Relaxed crystal structures

Ga4Al2O9 (P-3c1), relaxed in r2SCAN:
{"group": "P-3c1", "cell": {"a": 4.91, "c": 13.298}, "sites": [["Ga", "4d", "1/3", "2/3", 0.0228], ["Ga", "4d", "1/3", "2/3", 0.3121], ["Al", "4c", 0, 0, 0.1482], ["O", "6f", 0.2948, 0, 0.25], ["O", "12g", 0.0287, 0.3517, 0.9153]]}

Ga32Al15AsO72 (P3), relaxed in r2SCAN:
{"group": "P3", "cell": {"a": 9.85, "c": 13.337}, "sites": [["Ga", "1a", 0, 0, 0], ["Ga", "1a", 0, 0, 0.21], ["Ga", "1a", 0, 0, 0.4979], ["Ga", "1a", 0, 0, 0.71], ["Ga", "1b", "1/3", "2/3", 0.1637], ["Ga", "1b", "1/3", "2/3", 0.3736], ["Ga", "1b", "1/3", "2/3", 0.6635], ["Ga", "1b", "1/3", "2/3", 0.8744], ["Ga", "3d", 0.0022, 0.5016, 0.0002], ["Ga", "3d", 0.0067, 0.5059, 0.7063], ["Ga", "3d", 0.3279, 0.1636, 0.8755], ["Ga", "3d", 0.3309, 0.1631, 0.6614], ["Ga", "3d", 0.3329, 0.1664, 0.374], ["Ga", "3d", 0.3337, 0.1673, 0.1635], ["Ga", "3d", 0.4988, 0.0002, 0.497], ["Ga", "3d", 0.5002, 0.0005, 0.2099], ["Al", "1c", "2/3", "1/3", 0.0393], ["Al", "1c", "2/3", "1/3", 0.3346], ["Al", "1c", "2/3", "1/3", 0.5382], ["Al", "3d", 0.1661, 0.3332, 0.0389], ["Al", "3d", 0.1655, 0.8323, 0.5366], ["Al", "3d", 0.1667, 0.8332, 0.3338], ["Al", "3d", 0.1666, 0.8327, 0.8348], ["As", "1c", "2/3", "1/3", 0.8256], ["O", "3d", 0.0045, 0.1572, 0.1023], ["O", "3d", 0.005, 0.8477, 0.601], ["O", "3d", 0.0075, 0.6594, 0.1038], ["O", "3d", 0.0077, 0.3484, 0.5986], ["O", "3d", 0.0189, 0.6852, 0.4363], ["O", "3d", 0.0198, 0.1857, 0.4357], ["O", "3d", 0.0197, 0.3343, 0.9369], ["O", "3d", 0.0209, 0.835, 0.9375], ["O", "3d", 0.1526, 0.4951, 0.102], ["O", "3d", 0.1526, 0.6573, 0.6009], ["O", "3d", 0.1674, 0.4809, 0.4354], ["O", "3d", 0.1674, 0.6864, 0.9367], ["O", "3d", 0.1769, 0.0064, 0.772], ["O", "3d", 0.181, 0.1717, 0.2714], ["O", "3d", 0.181, 0.6715, 0.2711], ["O", "3d", 0.1834, 0.5097, 0.7703], ["O", "3d", 0.3281, 0.0091, 0.2714], ["O", "3d", 0.3292, 0.3189, 0.7719], ["O", "3d", 0.4712, 0.1534, 0.7658], ["O", "3d", 0.4906, 0.3188, 0.2719], ["O", "3d", 0.5055, 0.1566, 0.1037], ["O", "3d", 0.5051, 0.3475, 0.6022], ["O", "3d", 0.5087, 0.3275, 0.9441], ["O", "3d", 0.5192, 0.1864, 0.4364]]}

TlGa32Al15O72 (P3), relaxed in r2SCAN:
{"group": "P3", "cell": {"a": 9.867, "c": 13.332}, "sites": [["Tl", "1a", 0, 0, 0], ["Ga", "1b", "1/3", "2/3", 0.062], ["Ga", "1b", "1/3", "2/3", 0.3506], ["Ga", "1b", "1/3", "2/3", 0.5603], ["Ga", "1b", "1/3", "2/3", 0.8506], ["Ga", "1c", "2/3", "1/3", 0.1879], ["Ga", "1c", "2/3", "1/3", 0.3976], ["Ga", "1c", "2/3", "1/3", 0.6848], ["Ga", "1c", "2/3", "1/3", 0.8976], ["Ga", "3d", 0.1644, 0.8311, 0.6838], ["Ga", "3d", 0.1663, 0.3328, 0.3969], ["Ga", "3d", 0.1664, 0.3346, 0.1871], ["Ga", "3d", 0.1687, 0.3438, 0.8932], ["Ga", "3d", 0.3325, 0.1659, 0.3504], ["Ga", "3d", 0.3338, 0.167, 0.5611], ["Ga", "3d", 0.3375, 0.1722, 0.8485], ["Ga", "3d", 0.3404, 0.1714, 0.0643], ["Al", "1a", 0, 0, 0.2244], ["Al", "1a", 0, 0, 0.5216], ["Al", "1a", 0, 0, 0.7255], ["Al", "3d", 0.0003, 0.4989, 0.0222], ["Al", "3d", 0.0004, 0.5002, 0.5206], ["Al", "3d", 0.0003, 0.5007, 0.2265], ["Al", "3d", 0.4985, 0.0004, 0.7233], ["O", "3d", 0.0006, 0.3517, 0.6239], ["O", "3d", 0.0012, 0.6469, 0.1249], ["O", "3d", 0.0137, 0.1744, 0.7915], ["O", "3d", 0.0147, 0.3408, 0.2913], ["O", "3d", 0.0153, 0.6732, 0.7847], ["O", "3d", 0.0158, 0.839, 0.2908], ["O", "3d", 0.1474, 0.1466, 0.6241], ["O", "3d", 0.1478, 0.5004, 0.1239], ["O", "3d", 0.1476, 0.6464, 0.6222], ["O", "3d", 0.159, 0.0068, 0.1314], ["O", "3d", 0.1623, 0.486, 0.7877], ["O", "3d", 0.162, 0.6761, 0.2894], ["O", "3d", 0.1761, 0.0145, 0.4593], ["O", "3d", 0.1761, 0.5141, 0.4583], ["O", "3d", 0.1765, 0.6576, 0.9573], ["O", "3d", 0.2083, 0.1932, 0.9536], ["O", "3d", 0.3367, 0.0146, 0.9593], ["O", "3d", 0.3382, 0.324, 0.4587], ["O", "3d", 0.4855, 0.1616, 0.4588], ["O", "3d", 0.4928, 0.3292, 0.9597], ["O", "3d", 0.5011, 0.3535, 0.6225], ["O", "3d", 0.5019, 0.1476, 0.1255], ["O", "3d", 0.5142, 0.1762, 0.7877], ["O", "3d", 0.5139, 0.3379, 0.29]]}

LuGa32Al15O72 (P3), relaxed in r2SCAN:
{"group": "P3", "cell": {"a": 9.861, "c": 13.335}, "sites": [["Lu", "1a", 0, 0, 0], ["Ga", "1b", "1/3", "2/3", 0.0554], ["Ga", "1b", "1/3", "2/3", 0.3442], ["Ga", "1b", "1/3", "2/3", 0.5541], ["Ga", "1b", "1/3", "2/3", 0.8441], ["Ga", "1c", "2/3", "1/3", 0.1813], ["Ga", "1c", "2/3", "1/3", 0.391], ["Ga", "1c", "2/3", "1/3", 0.6786], ["Ga", "1c", "2/3", "1/3", 0.8909], ["Ga", "3d", 0.1645, 0.8313, 0.6775], ["Ga", "3d", 0.1665, 0.333, 0.3905], ["Ga", "3d", 0.1658, 0.3343, 0.1807], ["Ga", "3d", 0.1695, 0.3428, 0.8868], ["Ga", "3d", 0.3328, 0.166, 0.3442], ["Ga", "3d", 0.3338, 0.167, 0.5548], ["Ga", "3d", 0.3367, 0.172, 0.8425], ["Ga", "3d", 0.3408, 0.1719, 0.057], ["Al", "1a", 0, 0, 0.22], ["Al", "1a", 0, 0, 0.5149], ["Al", "1a", 0, 0, 0.7185], ["Al", "3d", 0.0003, 0.5002, 0.5143], ["Al", "3d", 0.0003, 0.5009, 0.2199], ["Al", "3d", 0.0005, 0.4989, 0.0156], ["Al", "3d", 0.4984, 0.0004, 0.717], ["O", "3d", 0.0006, 0.3518, 0.6173], ["O", "3d", 0.0014, 0.6474, 0.1182], ["O", "3d", 0.0137, 0.1744, 0.7842], ["O", "3d", 0.0147, 0.3407, 0.2846], ["O", "3d", 0.0153, 0.6732, 0.7783], ["O", "3d", 0.0156, 0.8389, 0.2843], ["O", "3d", 0.1474, 0.1468, 0.6172], ["O", "3d", 0.1477, 0.5003, 0.1175], ["O", "3d", 0.1476, 0.6465, 0.6158], ["O", "3d", 0.1573, 0.0061, 0.1239], ["O", "3d", 0.1623, 0.4858, 0.7814], ["O", "3d", 0.162, 0.6762, 0.2829], ["O", "3d", 0.1761, 0.0145, 0.4526], ["O", "3d", 0.1761, 0.5142, 0.4517], ["O", "3d", 0.1764, 0.6578, 0.9509], ["O", "3d", 0.2036, 0.1884, 0.9462], ["O", "3d", 0.3363, 0.0142, 0.9528], ["O", "3d", 0.3384, 0.324, 0.4521], ["O", "3d", 0.4855, 0.1616, 0.4522], ["O", "3d", 0.4926, 0.329, 0.9533], ["O", "3d", 0.5011, 0.3535, 0.6161], ["O", "3d", 0.5017, 0.1474, 0.1189], ["O", "3d", 0.5139, 0.1762, 0.7815], ["O", "3d", 0.5139, 0.3379, 0.2833]]}

Ga32Al15SbO72 (P3), relaxed in r2SCAN:
{"group": "P3", "cell": {"a": 9.878, "c": 13.324}, "sites": [["Ga", "1a", 0, 0, 0], ["Ga", "1a", 0, 0, 0.2097], ["Ga", "1a", 0, 0, 0.4965], ["Ga", "1a", 0, 0, 0.7089], ["Ga", "1b", "1/3", "2/3", 0.1623], ["Ga", "1b", "1/3", "2/3", 0.3722], ["Ga", "1b", "1/3", "2/3", 0.6622], ["Ga", "1b", "1/3", "2/3", 0.8734], ["Ga", "3d", 0.0013, 0.5011, 0.9987], ["Ga", "3d", 0.011, 0.5082, 0.7052], ["Ga", "3d", 0.3232, 0.1588, 0.8751], ["Ga", "3d", 0.3295, 0.1605, 0.6604], ["Ga", "3d", 0.333, 0.1664, 0.3731], ["Ga", "3d", 0.3338, 0.1671, 0.1624], ["Ga", "3d", 0.4976, 0, 0.4956], ["Ga", "3d", 0.5, 0.4996, 0.2088], ["Al", "1c", "2/3", "1/3", 0.038], ["Al", "1c", "2/3", "1/3", 0.3336], ["Al", "1c", "2/3", "1/3", 0.538], ["Al", "3d", 0.1643, 0.8315, 0.535], ["Al", "3d", 0.1649, 0.8309, 0.8336], ["Al", "3d", 0.1666, 0.3337, 0.0384], ["Al", "3d", 0.1668, 0.3337, 0.3324], ["Sb", "1c", "2/3", "1/3", 0.8141], ["O", "3d", 0.0039, 0.847, 0.5993], ["O", "3d", 0.005, 0.1574, 0.1021], ["O", "3d", 0.0065, 0.6584, 0.1025], ["O", "3d", 0.0091, 0.3486, 0.5958], ["O", "3d", 0.0184, 0.6842, 0.4355], ["O", "3d", 0.0204, 0.1858, 0.4339], ["O", "3d", 0.0202, 0.8344, 0.938], ["O", "3d", 0.0221, 0.3345, 0.9375], ["O", "3d", 0.1526, 0.4953, 0.1014], ["O", "3d", 0.1525, 0.6568, 0.5995], ["O", "3d", 0.1664, 0.6852, 0.9357], ["O", "3d", 0.1679, 0.4809, 0.4337], ["O", "3d", 0.1707, 0.0019, 0.7722], ["O", "3d", 0.1815, 0.172, 0.2704], ["O", "3d", 0.1808, 0.6715, 0.2698], ["O", "3d", 0.1868, 0.5101, 0.769], ["O", "3d", 0.3286, 0.0096, 0.2703], ["O", "3d", 0.3303, 0.3185, 0.7711], ["O", "3d", 0.4521, 0.1338, 0.7667], ["O", "3d", 0.4908, 0.3189, 0.2708], ["O", "3d", 0.5056, 0.1568, 0.1019], ["O", "3d", 0.5059, 0.3472, 0.6034], ["O", "3d", 0.51, 0.327, 0.9407], ["O", "3d", 0.5193, 0.1868, 0.4358]]}

BiGa32Al15O72 (P3), relaxed in r2SCAN:
{"group": "P3", "cell": {"a": 9.885, "c": 13.334}, "sites": [["Bi", "1a", 0, 0, 0], ["Ga", "1b", "1/3", "2/3", 0.0658], ["Ga", "1b", "1/3", "2/3", 0.3543], ["Ga", "1b", "1/3", "2/3", 0.5638], ["Ga", "1b", "1/3", "2/3", 0.8543], ["Ga", "1c", "2/3", "1/3", 0.1923], ["Ga", "1c", "2/3", "1/3", 0.4019], ["Ga", "1c", "2/3", "1/3", 0.6884], ["Ga", "1c", "2/3", "1/3", 0.9015], ["Ga", "3d", 0.1637, 0.8301, 0.6873], ["Ga", "3d", 0.1662, 0.3328, 0.4008], ["Ga", "3d", 0.1661, 0.3343, 0.191], ["Ga", "3d", 0.1703, 0.3465, 0.8969], ["Ga", "3d", 0.3326, 0.166, 0.3543], ["Ga", "3d", 0.3338, 0.1671, 0.565], ["Ga", "3d", 0.3384, 0.1742, 0.852], ["Ga", "3d", 0.3438, 0.1749, 0.068], ["Al", "1a", 0, 0, 0.2293], ["Al", "1a", 0, 0, 0.5254], ["Al", "1a", 0, 0, 0.7295], ["Al", "3d", 0.0005, 0.4978, 0.026], ["Al", "3d", 0.0005, 0.5003, 0.5242], ["Al", "3d", 0.0004, 0.5007, 0.2307], ["Al", "3d", 0.4978, 0.0006, 0.7266], ["O", "3d", 0.0009, 0.3512, 0.6278], ["O", "3d", 0.0016, 0.646, 0.1297], ["O", "3d", 0.0133, 0.1734, 0.7966], ["O", "3d", 0.0148, 0.3406, 0.2953], ["O", "3d", 0.0155, 0.6722, 0.787], ["O", "3d", 0.0158, 0.8391, 0.2946], ["O", "3d", 0.1473, 0.1465, 0.6281], ["O", "3d", 0.1479, 0.4998, 0.1278], ["O", "3d", 0.1476, 0.6459, 0.6255], ["O", "3d", 0.1592, 0.0079, 0.1349], ["O", "3d", 0.1621, 0.6761, 0.2935], ["O", "3d", 0.1626, 0.4858, 0.7912], ["O", "3d", 0.176, 0.0145, 0.4632], ["O", "3d", 0.176, 0.514, 0.462], ["O", "3d", 0.1767, 0.6556, 0.9608], ["O", "3d", 0.2192, 0.2044, 0.9572], ["O", "3d", 0.3354, 0.0147, 0.9635], ["O", "3d", 0.338, 0.3238, 0.4625], ["O", "3d", 0.4852, 0.1614, 0.4627], ["O", "3d", 0.4972, 0.3323, 0.9648], ["O", "3d", 0.5014, 0.1475, 0.1304], ["O", "3d", 0.5016, 0.354, 0.6259], ["O", "3d", 0.5137, 0.1765, 0.7912], ["O", "3d", 0.514, 0.3381, 0.2943]]}

Ga32Al15O69(BO3) (P3), relaxed in r2SCAN:
{"group": "P3", "cell": {"a": 9.802, "c": 13.347}, "sites": [["Ga", "1a", 0, 0, 0], ["Ga", "1a", 0, 0, 0.2098], ["Ga", "1a", 0, 0, 0.4983], ["Ga", "1a", 0, 0, 0.7094], ["Ga", "1b", "1/3", "2/3", 0.1654], ["Ga", "1b", "1/3", "2/3", 0.376], ["Ga", "1b", "1/3", "2/3", 0.6625], ["Ga", "1b", "1/3", "2/3", 0.8759], ["Ga", "3d", 0.0003, 0.4998, 0.0012], ["Ga", "3d", 0.0053, 0.5054, 0.7127], ["Ga", "3d", 0.3317, 0.1667, 0.3731], ["Ga", "3d", 0.3331, 0.1694, 0.6665], ["Ga", "3d", 0.3337, 0.1686, 0.8768], ["Ga", "3d", 0.3346, 0.1668, 0.1649], ["Ga", "3d", 0.4989, 0.4893, 0.4952], ["Ga", "3d", 0.5, 0.4983, 0.2118], ["Al", "1c", "2/3", "1/3", 0.0409], ["Al", "1c", "2/3", "1/3", 0.3453], ["Al", "1c", "2/3", "1/3", 0.8396], ["Al", "3d", 0.1639, 0.3324, 0.8362], ["Al", "3d", 0.1642, 0.3343, 0.5381], ["Al", "3d", 0.1661, 0.334, 0.3354], ["Al", "3d", 0.1663, 0.8328, 0.0396], ["B", "1c", "2/3", "1/3", 0.6032], ["O", "3d", 0.0027, 0.1578, 0.6031], ["O", "3d", 0.0042, 0.8475, 0.1016], ["O", "3d", 0.0053, 0.6562, 0.6029], ["O", "3d", 0.006, 0.3474, 0.1019], ["O", "3d", 0.0152, 0.3334, 0.44], ["O", "3d", 0.0187, 0.1855, 0.9361], ["O", "3d", 0.0208, 0.6864, 0.9372], ["O", "3d", 0.0222, 0.8355, 0.4376], ["O", "3d", 0.1451, 0.4933, 0.6036], ["O", "3d", 0.1534, 0.6576, 0.102], ["O", "3d", 0.1652, 0.4805, 0.936], ["O", "3d", 0.1687, 0.6883, 0.4386], ["O", "3d", 0.1804, 0.009, 0.2726], ["O", "3d", 0.1801, 0.5099, 0.2729], ["O", "3d", 0.1807, 0.1726, 0.7718], ["O", "3d", 0.1846, 0.6764, 0.7716], ["O", "3d", 0.3229, 0.3184, 0.2686], ["O", "3d", 0.331, 0.0125, 0.7703], ["O", "3d", 0.4895, 0.172, 0.2692], ["O", "3d", 0.4913, 0.322, 0.7742], ["O", "3d", 0.5047, 0.3481, 0.1015], ["O", "3d", 0.5109, 0.3343, 0.4265], ["O", "3d", 0.5187, 0.186, 0.9378], ["O", "3d", 0.5266, 0.1865, 0.6068]]}

InGa32Al15O72 (P3), relaxed in r2SCAN:
{"group": "P3", "cell": {"a": 9.854, "c": 13.331}, "sites": [["In", "1a", 0, 0, 0], ["Ga", "1b", "1/3", "2/3", 0.0512], ["Ga", "1b", "1/3", "2/3", 0.3402], ["Ga", "1b", "1/3", "2/3", 0.5502], ["Ga", "1b", "1/3", "2/3", 0.8401], ["Ga", "1c", "2/3", "1/3", 0.1769], ["Ga", "1c", "2/3", "1/3", 0.3868], ["Ga", "1c", "2/3", "1/3", 0.6746], ["Ga", "1c", "2/3", "1/3", 0.8866], ["Ga", "3d", 0.165, 0.8318, 0.6737], ["Ga", "3d", 0.1665, 0.333, 0.3864], ["Ga", "3d", 0.1665, 0.3347, 0.1765], ["Ga", "3d", 0.1684, 0.341, 0.8831], ["Ga", "3d", 0.333, 0.1661, 0.3402], ["Ga", "3d", 0.3337, 0.167, 0.5507], ["Ga", "3d", 0.3357, 0.1705, 0.8384], ["Ga", "3d", 0.34, 0.171, 0.0524], ["Al", "1a", 0, 0, 0.2162], ["Al", "1a", 0, 0, 0.5111], ["Al", "1a", 0, 0, 0.7147], ["Al", "3d", 0.0003, 0.5001, 0.5105], ["Al", "3d", 0.0002, 0.5006, 0.2156], ["Al", "3d", 0.0006, 0.4994, 0.0114], ["Al", "3d", 0.4988, 0.0003, 0.7133], ["O", "3d", 0.0005, 0.3521, 0.6131], ["O", "3d", 0.0011, 0.6475, 0.1139], ["O", "3d", 0.0142, 0.1752, 0.7794], ["O", "3d", 0.0147, 0.3404, 0.2802], ["O", "3d", 0.015, 0.6736, 0.7751], ["O", "3d", 0.0155, 0.8388, 0.2802], ["O", "3d", 0.1475, 0.1469, 0.6131], ["O", "3d", 0.1477, 0.5005, 0.1133], ["O", "3d", 0.1476, 0.6467, 0.612], ["O", "3d", 0.1572, 0.0058, 0.1195], ["O", "3d", 0.1622, 0.4859, 0.7775], ["O", "3d", 0.1618, 0.676, 0.2787], ["O", "3d", 0.1761, 0.0145, 0.4484], ["O", "3d", 0.1761, 0.5143, 0.4477], ["O", "3d", 0.1764, 0.6588, 0.947], ["O", "3d", 0.1991, 0.1835, 0.9427], ["O", "3d", 0.337, 0.0142, 0.9485], ["O", "3d", 0.3385, 0.3241, 0.448], ["O", "3d", 0.4856, 0.1616, 0.4481], ["O", "3d", 0.4909, 0.3279, 0.9488], ["O", "3d", 0.5009, 0.3533, 0.6122], ["O", "3d", 0.5017, 0.1475, 0.1144], ["O", "3d", 0.514, 0.1761, 0.7776], ["O", "3d", 0.514, 0.338, 0.2791]]}
